Relaxed surfaces of TbNiC2 (Amm2)

Miller indices refer to the conventional cell with roughly a = 3.6 Å, b = 4.5 Å, c = 6.0 Å. A slab's termination, or an adsorbate's site, needn't be the most stable one. Unless it was free, the lattice is the bulk crystal's, which may come from another functional.

A (100) slab (8 C, 4 Ni and 4 Tb atoms), relaxed in r2SCAN with the first 8 atoms held:
16
Lattice="3.741 0 0 -1.0555 3.589 0 0 0 28.0719" pbc="T T F"
Tb -1.055 3.589 11.316
Ni 1.87 1.4 13.129
C -0.023 1.964 13.129
C 0.795 3.057 13.129
Tb -1.055 3.589 14.942
Ni 1.87 1.4 16.756
C -0.023 1.964 16.756
C 0.795 3.057 16.756
Tb 3.726 0.011 7.773
C -0.067 1.978 9.437
C 0.768 3.095 9.437
Ni 1.827 1.432 9.504
Tb 3.731 0.008 18.707
Ni 1.92 1.363 20.289
C 0.036 1.952 20.28
C 0.823 3.004 20.28

A (100) slab (16 C, 8 Ni and 8 Tb atoms), relaxed in r2SCAN:
32
Lattice="3.741 0 0 -1.63 7.1779 0 0 0 29.885" pbc="T T F"
Tb 0.007 0.02 7.933
Ni 1.856 1.396 9.519
C 0.01 1.972 9.502
Ni -0.821 4.977 9.529
C 0.236 6.623 9.468
C 2.952 3.033 9.602
C 1.079 5.542 9.556
Tb 1.089 3.602 11.253
Tb 3.733 0.003 11.36
Ni 1.875 1.404 13.131
C 0.03 1.973 13.126
C 2.955 3.064 13.114
Ni -0.815 4.992 13.139
C 1.078 5.555 13.131
C 0.259 6.65 13.135
Tb 1.055 3.59 14.929
Tb 0 0.001 14.956
Ni 1.87 1.403 16.746
C 0.022 1.966 16.754
C 2.945 3.061 16.75
Ni -0.811 4.993 16.754
C 1.085 5.562 16.759
C 0.27 6.653 16.771
Tb 1.048 3.592 18.525
Tb 0.033 0.013 18.632
C 0.024 1.953 20.329
C 0.266 6.621 20.283
Ni 1.865 1.388 20.356
C 2.921 3.034 20.416
Ni -0.829 4.984 20.366
C 1.066 5.561 20.383
Tb 1.062 3.609 21.952

A (111) slab (12 C, 6 Ni and 6 Tb atoms), relaxed in r2SCAN with the first 8 atoms held:
24
Lattice="3.741 0 0 1.0555 5.102 0 0 0 29.3124" pbc="T T F"
C 1.89 0.915 12.792
C 2.709 0.145 13.569
Tb 3.74 2.577 13.69
Ni 1.871 4.851 13.97
C 1.89 3.492 15.343
C 2.709 2.723 16.12
Tb 2.685 0.052 16.24
Ni 0.815 2.326 16.521
C 2.93 1.051 8.036
C 3.769 0.145 8.496
Tb 1.104 2.549 8.595
Ni 2.91 4.812 8.93
C 2.948 3.416 10.244
C 3.781 2.682 11.031
Tb 3.731 0.009 11.137
Ni 1.868 2.263 11.419
C 0.831 0.961 17.88
C 1.639 0.208 18.691
Tb 2.659 2.623 18.779
Ni 4.553 4.918 19.1
C 0.814 3.566 20.496
C 1.568 2.634 21.175
Tb 1.611 0.049 21.303
Ni 3.418 2.249 21.388

A (102) slab (14 C, 7 Ni and 7 Tb atoms), relaxed in r2SCAN with the first 12 atoms held:
28
Lattice="4.4825 0 0 -2.2412 4.7033 0 0 0 30.116" pbc="T T F"
Ni 2.241 0.978 12.309
Tb 0 2.795 12.956
C 0.683 0.251 13.189
C 3.799 0.251 13.189
Ni 2.241 3.774 14.618
Tb 2.241 0.888 15.265
C -0.683 3.047 15.498
C 0.683 3.047 15.498
Ni 0 1.867 16.927
Tb 2.241 3.684 17.575
C 1.558 1.14 17.807
C 2.924 1.14 17.807
Ni 0 0.12 8.151
Tb 2.241 1.915 8.317
C -0.654 4.061 8.437
C 0.654 4.061 8.437
Ni 0 2.741 9.893
Tb 2.241 4.666 10.699
C 1.559 2.132 10.851
C 2.924 2.132 10.851
Ni 0 4.683 19.258
Tb 0 1.788 19.833
C -1.554 3.967 20.171
C 1.554 3.967 20.171
Ni 2.241 2.761 21.584
Tb 0 4.616 22.12
C -0.649 2.013 22.313
C 0.649 2.013 22.313

A (211) slab (14 C, 7 Ni and 7 Tb atoms), relaxed in r2SCAN with the first 10 atoms held:
28
Lattice="3.741 0 0 -1.63 8.0419 0 0 0 26.4688" pbc="T T F"
C 0.023 2.57 11.42
Ni 1.871 2.067 11.674
Tb 1.055 4.838 12.305
C 1.89 0.343 12.545
C 1.079 7.409 13.038
Ni -0.815 6.906 13.292
Tb -0.001 1.635 13.924
C -0.795 5.182 14.163
C 0.023 4.205 14.657
Ni 1.871 3.702 14.911
C 2.912 2.006 8.095
C 0.007 1.031 8.343
Ni 1.839 0.461 8.596
Tb 1.081 3.231 9.031
C 0.25 6.744 9.398
C 1.048 5.769 9.813
Ni -0.837 5.266 10.106
Tb -1.609 8.019 10.608
C 2.944 3.538 10.948
Tb 1.031 6.461 15.515
C 1.902 1.987 15.766
C 2.727 1.035 16.327
Ni 0.834 0.52 16.519
Tb 0 3.301 17.169
C -0.812 6.884 17.494
C -0.052 5.76 17.832
Ni 1.807 5.333 17.905
Tb 1.047 7.976 18.594
